Relaxed surfaces of PbPd5 (R-3m)

Miller indices refer to the conventional cell with roughly a = 5.7 Å, c = 41.7 Å. A slab's termination, or an adsorbate's site, needn't be the most stable one. Unless it was free, the lattice is the bulk crystal's, which may come from another functional.

A (0001) slab (4 Pb and 20 Pd atoms), relaxed in RPBE:
24
Lattice="5.8043 0 0 -2.9021 5.0266 0 0 0 26.131" pbc="T T F"
Pb 2.902 1.676 7.076
Pd 0 1.687 7.285
Pd -1.441 4.183 7.285
Pd 1.441 4.183 7.285
Pb 0 0 9.641
Pd 2.902 0 9.604
Pd -1.451 2.514 9.604
Pd 1.451 2.514 9.604
Pd 1.469 0.848 11.938
Pd 4.335 0.848 11.938
Pd 2.902 3.331 11.938
Pd 0 3.351 11.913
Pd 0 1.696 14.193
Pd 2.902 1.676 14.218
Pd -1.433 4.179 14.193
Pd 1.433 4.179 14.193
Pb 0 0 16.49
Pd 2.902 0 16.527
Pd -1.451 2.513 16.527
Pd 1.451 2.513 16.527
Pd 1.461 0.843 18.846
Pd 4.344 0.843 18.846
Pd 2.902 3.34 18.846
Pb 0 3.351 19.055

A (0001) slab with H added as an adsorbate (1 H, 12 Pb and 60 Pd atoms), relaxed in RPBE with the first 36 atoms held:
73
Lattice="0 10.0533 0 -8.7064 5.0266 0 0 0 26.131" pbc="T T F"
Pb -2.902 1.676 5.826
Pb -5.804 6.702 5.826
Pb 0 6.702 5.826
Pd 0 1.687 6.035
Pd -7.246 4.183 6.035
Pd -4.363 4.183 6.035
Pd -1.441 4.183 6.035
Pd -2.902 6.713 6.035
Pd -7.265 9.21 6.035
Pd -4.344 9.21 6.035
Pd -1.461 9.21 6.035
Pd -5.804 11.74 6.035
Pb 0 0 8.391
Pd -4.354 2.514 8.354
Pd -1.451 2.514 8.354
Pd -5.804 5.026 8.354
Pb -2.902 5.027 8.391
Pd 0 5.026 8.354
Pd -7.256 7.54 8.354
Pd -4.353 7.54 8.354
Pd -1.451 7.54 8.354
Pb -5.804 10.053 8.391
Pd -2.902 10.053 8.354
Pd -7.255 12.567 8.354
Pd -1.469 0.848 10.688
Pd -2.902 3.331 10.688
Pd -5.804 3.351 10.663
Pd 0 3.351 10.663
Pd -7.237 5.875 10.688
Pd -4.371 5.875 10.688
Pd -1.433 5.875 10.688
Pd -5.804 8.357 10.688
Pd -2.902 8.378 10.663
Pd 0 8.357 10.688
Pd -7.273 10.901 10.688
Pd -4.335 10.901 10.688
Pd -0.001 1.698 12.942
Pd -7.235 4.179 12.942
Pd -4.371 4.178 12.946
Pd -1.433 4.178 12.946
Pd -2.902 6.723 12.946
Pd -7.275 9.205 12.942
Pd -4.334 9.203 12.942
Pd -1.47 9.203 12.942
Pd -5.803 11.751 12.942
Pd -2.902 1.679 12.97
Pd -5.801 6.701 12.97
Pd -0.003 6.701 12.97
Pb 0 0 15.242
Pb -5.804 10.053 15.242
Pd -4.346 2.515 15.289
Pd -1.458 2.515 15.289
Pd -5.799 5.032 15.289
Pb -2.902 5.027 15.268
Pd -0.005 5.032 15.289
Pd -7.256 7.54 15.278
Pd -4.355 7.533 15.289
Pd -1.449 7.533 15.289
Pd -2.902 10.053 15.278
Pd -7.255 12.567 15.278
Pd -1.469 0.848 17.599
Pd -7.237 5.874 17.599
Pd -5.804 8.357 17.599
Pd 0 8.357 17.599
Pd -7.273 10.901 17.599
Pd -4.336 10.902 17.599
Pd -2.902 3.353 17.694
Pd -4.351 5.863 17.694
Pd -1.453 5.863 17.694
Pb -8.704 8.376 17.808
Pb -2.902 8.38 17.808
Pb -5.807 13.403 17.808
H -2.902 5.027 18.477

A (0001) slab with H added as an adsorbate (1 H, 12 Pb and 60 Pd atoms), relaxed in RPBE with the first 36 atoms held:
73
Lattice="0 10.0533 0 -8.7064 5.0266 0 0 0 26.131" pbc="T T F"
Pb -2.902 1.676 5.826
Pb -5.804 6.702 5.826
Pb 0 6.702 5.826
Pd 0 1.687 6.035
Pd -7.246 4.183 6.035
Pd -4.363 4.183 6.035
Pd -1.441 4.183 6.035
Pd -2.902 6.713 6.035
Pd -7.265 9.21 6.035
Pd -4.344 9.21 6.035
Pd -1.461 9.21 6.035
Pd -5.804 11.74 6.035
Pb 0 0 8.391
Pd -4.354 2.514 8.354
Pd -1.451 2.514 8.354
Pd -5.804 5.026 8.354
Pb -2.902 5.027 8.391
Pd 0 5.026 8.354
Pd -7.256 7.54 8.354
Pd -4.353 7.54 8.354
Pd -1.451 7.54 8.354
Pb -5.804 10.053 8.391
Pd -2.902 10.053 8.354
Pd -7.255 12.567 8.354
Pd -1.469 0.848 10.688
Pd -2.902 3.331 10.688
Pd -5.804 3.351 10.663
Pd 0 3.351 10.663
Pd -7.237 5.875 10.688
Pd -4.371 5.875 10.688
Pd -1.433 5.875 10.688
Pd -5.804 8.357 10.688
Pd -2.902 8.378 10.663
Pd 0 8.357 10.688
Pd -7.273 10.901 10.688
Pd -4.335 10.901 10.688
Pd -0.003 1.699 12.943
Pd -7.24 4.18 12.941
Pd -4.372 4.175 12.943
Pd -1.432 4.175 12.943
Pd -2.902 6.72 12.941
Pd -7.271 9.207 12.941
Pd -4.332 9.206 12.943
Pd -1.473 9.206 12.943
Pd -5.802 11.752 12.943
Pd -2.902 1.676 12.977
Pd -5.804 6.702 12.965
Pd 0 6.702 12.965
Pb -0.003 0.002 15.237
Pb -2.902 5.023 15.237
Pb -5.801 10.055 15.237
Pd -4.35 2.511 15.304
Pd -1.454 2.511 15.304
Pd -5.806 5.026 15.275
Pd -7.255 7.541 15.275
Pd -4.352 7.539 15.275
Pd -1.452 7.539 15.275
Pd -8.705 10.053 15.275
Pd -2.902 10.057 15.304
Pd -7.256 12.568 15.275
Pd -7.247 5.876 17.591
Pd -4.368 5.866 17.591
Pd -1.437 5.866 17.591
Pd -5.799 8.364 17.591
Pd -0.006 8.364 17.591
Pd -7.264 10.903 17.591
Pd -1.431 0.826 17.676
Pd -2.902 3.374 17.676
Pd -4.373 10.88 17.676
Pb -5.827 3.364 17.814
Pb -8.684 8.391 17.814
Pb -2.902 8.352 17.814
H -2.902 1.676 18.273

A (0001) slab with S added as an adsorbate (12 Pb, 60 Pd and 1 S atoms), relaxed in RPBE with the first 36 atoms held:
73
Lattice="0 10.0533 0 -8.7064 5.0266 0 0 0 26.131" pbc="T T F"
Pb -2.902 1.676 5.826
Pb -5.804 6.702 5.826
Pb 0 6.702 5.826
Pd 0 1.687 6.035
Pd -7.246 4.183 6.035
Pd -4.363 4.183 6.035
Pd -1.441 4.183 6.035
Pd -2.902 6.713 6.035
Pd -7.265 9.21 6.035
Pd -4.344 9.21 6.035
Pd -1.461 9.21 6.035
Pd -5.804 11.74 6.035
Pb 0 0 8.391
Pd -4.354 2.514 8.354
Pd -1.451 2.514 8.354
Pd -5.804 5.026 8.354
Pb -2.902 5.027 8.391
Pd 0 5.026 8.354
Pd -7.256 7.54 8.354
Pd -4.353 7.54 8.354
Pd -1.451 7.54 8.354
Pb -5.804 10.053 8.391
Pd -2.902 10.053 8.354
Pd -7.255 12.567 8.354
Pd -1.469 0.848 10.688
Pd -2.902 3.331 10.688
Pd -5.804 3.351 10.663
Pd 0 3.351 10.663
Pd -7.237 5.875 10.688
Pd -4.371 5.875 10.688
Pd -1.433 5.875 10.688
Pd -5.804 8.357 10.688
Pd -2.902 8.378 10.663
Pd 0 8.357 10.688
Pd -7.273 10.901 10.688
Pd -4.335 10.901 10.688
Pd 0 1.7 12.938
Pd -7.234 4.177 12.938
Pd -1.472 9.203 12.938
Pd -2.896 1.672 12.971
Pd -4.373 4.18 12.95
Pd -1.433 4.176 12.95
Pd -5.81 6.699 12.971
Pd -2.9 6.724 12.95
Pd 0 6.709 12.971
Pd -7.273 9.203 12.95
Pd -4.333 9.207 12.95
Pd -5.806 11.75 12.95
Pb 0 0 15.237
Pd -4.34 2.505 15.283
Pd -1.444 2.5 15.292
Pd -5.819 5.027 15.292
Pb -2.902 5.027 15.252
Pd 0 5.042 15.283
Pd -7.262 7.527 15.292
Pd -4.367 7.532 15.283
Pd -1.443 7.552 15.292
Pb -5.804 10.053 15.252
Pd -2.887 10.054 15.292
Pd -7.263 12.579 15.292
Pd -2.877 3.33 17.607
Pd -4.384 5.853 17.607
Pd -1.445 5.896 17.607
Pd -5.829 8.357 17.607
Pd -7.261 10.923 17.607
Pd -4.323 10.88 17.607
Pd -1.464 0.845 17.702
Pd -7.243 5.872 17.702
Pd 0 8.363 17.702
Pb -5.751 3.321 17.806
Pb 0 3.412 17.806
Pb -2.955 8.347 17.806
S 0 0 19.341

A (0001) slab with S added as an adsorbate (12 Pb, 60 Pd and 1 S atoms), relaxed in RPBE with the first 36 atoms held:
73
Lattice="0 10.0533 0 -8.7064 5.0266 0 0 0 26.131" pbc="T T F"
Pb -2.902 1.676 5.826
Pb -5.804 6.702 5.826
Pb 0 6.702 5.826
Pd 0 1.687 6.035
Pd -7.246 4.183 6.035
Pd -4.363 4.183 6.035
Pd -1.441 4.183 6.035
Pd -2.902 6.713 6.035
Pd -7.265 9.21 6.035
Pd -4.344 9.21 6.035
Pd -1.461 9.21 6.035
Pd -5.804 11.74 6.035
Pb 0 0 8.391
Pd -4.354 2.514 8.354
Pd -1.451 2.514 8.354
Pd -5.804 5.026 8.354
Pb -2.902 5.027 8.391
Pd 0 5.026 8.354
Pd -7.256 7.54 8.354
Pd -4.353 7.54 8.354
Pd -1.451 7.54 8.354
Pb -5.804 10.053 8.391
Pd -2.902 10.053 8.354
Pd -7.255 12.567 8.354
Pd -1.469 0.848 10.688
Pd -2.902 3.331 10.688
Pd -5.804 3.351 10.663
Pd 0 3.351 10.663
Pd -7.237 5.875 10.688
Pd -4.371 5.875 10.688
Pd -1.433 5.875 10.688
Pd -5.804 8.357 10.688
Pd -2.902 8.378 10.663
Pd 0 8.357 10.688
Pd -7.273 10.901 10.688
Pd -4.335 10.901 10.688
Pd -0.005 1.701 12.949
Pd -7.243 4.182 12.941
Pd -4.373 4.172 12.949
Pd -1.432 4.172 12.949
Pd -2.902 6.716 12.941
Pd -7.268 9.208 12.941
Pd -4.329 9.207 12.949
Pd -1.475 9.207 12.949
Pd -5.799 11.754 12.949
Pd -2.902 1.676 12.992
Pd -5.804 6.702 12.956
Pd 0 6.702 12.956
Pb -0.008 0.005 15.227
Pb -2.902 5.018 15.227
Pb -5.796 10.058 15.227
Pd -4.358 2.516 15.331
Pd -1.446 2.516 15.331
Pd -5.82 5.032 15.271
Pd -4.35 7.523 15.271
Pd -1.455 7.523 15.271
Pd -7.243 7.551 15.271
Pd -2.902 10.048 15.331
Pd -8.69 10.058 15.271
Pd -7.268 12.578 15.271
Pd -4.385 5.841 17.579
Pd -1.419 5.841 17.579
Pd -7.26 5.904 17.579
Pd -5.768 8.362 17.579
Pd -0.036 8.362 17.579
Pd -7.251 10.93 17.579
Pd -1.428 0.824 17.684
Pd -2.902 3.378 17.684
Pd -4.377 10.877 17.684
Pb -5.88 3.395 17.806
Pb -2.902 8.291 17.806
Pb -8.631 8.421 17.806
S -2.902 1.676 19.27
